Relaxed structures from a DFT study of the gas-phase protolysis NbF5 + CH3OH → Nb(CH3O)F4 + HF

They can include metastable forms and fragments. Learned potentials proposed many of the starting structures.

A free molecule (1 C, 4 F, 3 H, 1 Nb and 1 O atoms, singlet), relaxed in ωB97X-D3(BJ):
10
pbc="F F F"
Nb 0.452 0.374 1.192
C -0.626 -0.376 -1.58
H -0.308 -1.409 -1.372
H -0.101 0.011 -2.464
H -1.712 -0.34 -1.747
O -0.311 0.451 -0.465
F 0.774 -1.475 0.988
F -0.677 -0.046 2.601
F 2.288 0.619 1.266
F 0.219 2.192 1.581

The reactants' complex (1 C, 5 F, 4 H, 1 Nb and 1 O atoms, singlet), relaxed in ωB97X-D3(BJ):
12
pbc="F F F"
Nb -0.275 -0.254 1.431
F 1.179 0.9 1.227
F -0.717 -0.018 3.196
F 0.916 -1.669 1.687
F -1.56 -1.505 0.87
F -1.389 1.112 0.774
C 0.48 0.564 -1.659
H 1.318 1.105 -1.205
H 0.778 0.162 -2.637
H -0.388 1.234 -1.755
O 0.168 -0.53 -0.771
H -0.509 -1.102 -1.159
